Relaxed structures: SrHfO3/SrZr0.5Hf0.5O3 on SrZr0.5Hf0.5O3(001)

Each layer is strained to the substrate's lattice, and an alloy is one ordered cell. In a superlattice, the layers' middles were held while the interfaces relaxed.

Bulk SrHfO3, strained in its (001) plane, started from a⁻a⁻c⁺ tilts (SrHfO3), relaxed in r2SCAN:
{"group": "Pnma", "cell": {"a": 5.796, "b": 8.152, "c": 5.796}, "sites": [["Hf", "4a", 0, 0, 0], ["O", "4c", 0.0148, 0.25, 0.0703], ["O", "8d", 0.2193, 0.0368, 0.7195], ["Sr", "4c", 0.025, 0.75, 0.4945]]}

Bulk SrHfO3, strained in its (001) plane, started from a⁻a⁻c⁻ tilts (SrHfO3), relaxed in r2SCAN:
{"group": "C2/c", "cell": {"a": 9.992, "b": 5.796, "c": 5.796, "beta": 125.46}, "sites": [["Hf", "4c", 0.25, 0.25, 0], ["O", "4e", 0, 0.1737, 0.75], ["O", "8f", 0.2085, 0.4998, 0.7083], ["Sr", "4e", 0, 0.2591, 0.25]]}

Bulk SrZr0.5Hf0.5O3, strained in its (001) plane, started from a⁻a⁻c⁻ tilts (SrZr0.5Hf0.5O3), relaxed in r2SCAN:
{"group": "P-1", "cell": {"a": 5.796, "b": 5.796, "c": 5.8, "alpha": 119.87, "beta": 119.9, "gamma": 90.0}, "sites": [["Hf", "1e", 0.5, 0.5, 0], ["O", "2i", 0.2064, 0.2958, 0.0005], ["O", "2i", 0.2093, 0.2927, 0.5018], ["O", "2i", 0.3294, 0.8273, 0.0752], ["Sr", "2i", 0.2402, 0.7399, 0.4904], ["Zr", "1a", 0, 0, 0]]}

A superlattice of the two layers (18 Hf, 72 O, 24 Sr and 6 Zr atoms), relaxed in r2SCAN:
120
Lattice="5.796 0 0 0 5.796 0 -0.0073 0 49.032" pbc="T T T"
Hf 2.898 2.9 -0.002
O 4.168 1.271 0.297
O 4.522 4.171 0.296
O 0.405 0.084 2.034
Sr 5.764 2.755 2.035
O 2.491 2.983 2.036
Sr 2.93 5.653 2.036
O 4.17 1.271 3.774
O 4.525 4.169 3.774
Hf 0 0.001 4.074
Hf 2.898 2.899 4.074
O 1.271 1.628 4.373
O 1.627 4.526 4.374
Sr 2.866 0.145 6.113
O 3.305 2.813 6.113
Sr 0.032 3.043 6.113
O 5.39 5.711 6.113
O 1.272 1.627 7.852
O 1.626 4.525 7.852
Hf 0 0 8.152
Hf 2.898 2.898 8.152
O 4.17 1.271 8.452
O 4.524 4.169 8.452
O 0.407 0.086 10.19
Sr 5.764 2.753 10.19
O 2.491 2.984 10.19
Sr 2.93 5.651 10.19
O 4.17 1.271 11.927
O 4.524 4.169 11.927
Hf 0 0 12.228
Hf 2.898 2.898 12.228
O 1.272 1.627 12.528
O 1.626 4.525 12.528
Sr 2.866 0.145 14.266
O 3.305 2.812 14.266
Sr 0.032 3.043 14.266
O 5.389 5.71 14.266
O 1.272 1.627 16.003
O 1.626 4.525 16.003
Hf 0 0 16.303
Hf 2.898 2.898 16.304
O 4.169 1.27 16.603
O 4.524 4.169 16.603
O 0.408 0.086 18.34
Sr 5.764 2.753 18.341
O 2.491 2.983 18.342
Sr 2.93 5.651 18.341
O 4.169 1.271 20.078
O 4.525 4.168 20.077
Hf 0 0.001 20.378
Hf 2.899 2.899 20.381
O 1.271 1.628 20.681
O 1.626 4.526 20.68
Sr 2.866 0.152 22.415
O 3.307 2.809 22.421
Sr 0.032 3.05 22.414
O 5.382 5.704 22.413
O 1.257 1.651 24.157
O 1.651 4.54 24.157
Hf 2.897 2.897 24.462
Zr 0 5.794 24.467
O 4.143 1.256 24.771
O 4.537 4.144 24.772
O 0.415 0.094 26.521
Sr 5.762 2.739 26.512
O 2.481 2.992 26.503
Sr 2.929 5.637 26.51
O 4.155 1.246 28.249
O 4.547 4.154 28.249
Zr 2.896 2.897 28.559
Hf -0.002 5.795 28.56
O 1.245 1.64 28.869
O 1.636 4.548 28.869
Sr 2.862 0.158 30.607
O 3.312 2.803 30.614
Sr 0.031 3.056 30.606
O 5.376 5.701 30.599
O 1.257 1.65 32.344
O 1.647 4.538 32.344
Zr -0.003 0 32.654
Hf 2.895 2.898 32.654
O 4.143 1.258 32.964
O 4.533 4.146 32.964
O 0.414 0.095 34.709
Sr 5.76 2.74 34.702
O 2.477 2.993 34.693
Sr 2.928 5.638 34.7
O 4.154 1.248 36.438
O 4.544 4.156 36.438
Hf -0.004 0 36.748
Zr 2.894 2.898 36.748
O 1.244 1.64 37.059
O 1.634 4.548 37.058
Sr 2.861 0.158 38.796
O 3.311 2.803 38.804
Sr 0.029 3.056 38.795
O 5.374 5.701 38.788
O 1.254 1.65 40.535
O 1.646 4.539 40.534
Zr -0.005 0 40.845
Hf 2.893 2.898 40.843
O 4.139 1.256 41.154
O 4.532 4.144 41.153
O 0.408 0.094 42.901
Sr 5.758 2.739 42.894
O 2.477 2.993 42.884
Sr 2.924 5.638 42.892
O 4.148 1.244 44.635
O 4.545 4.153 44.636
Hf -0.006 0 44.943
Zr 2.89 2.897 44.939
O 1.237 1.644 45.247
O 1.635 4.551 45.248
Sr 2.86 0.152 46.992
O 3.302 2.807 46.994
Sr 0.025 3.052 46.991
O 5.38 5.707 46.986
O 1.263 1.628 48.727
O 1.617 4.525 48.726
Hf -0.007 0.003 49.026
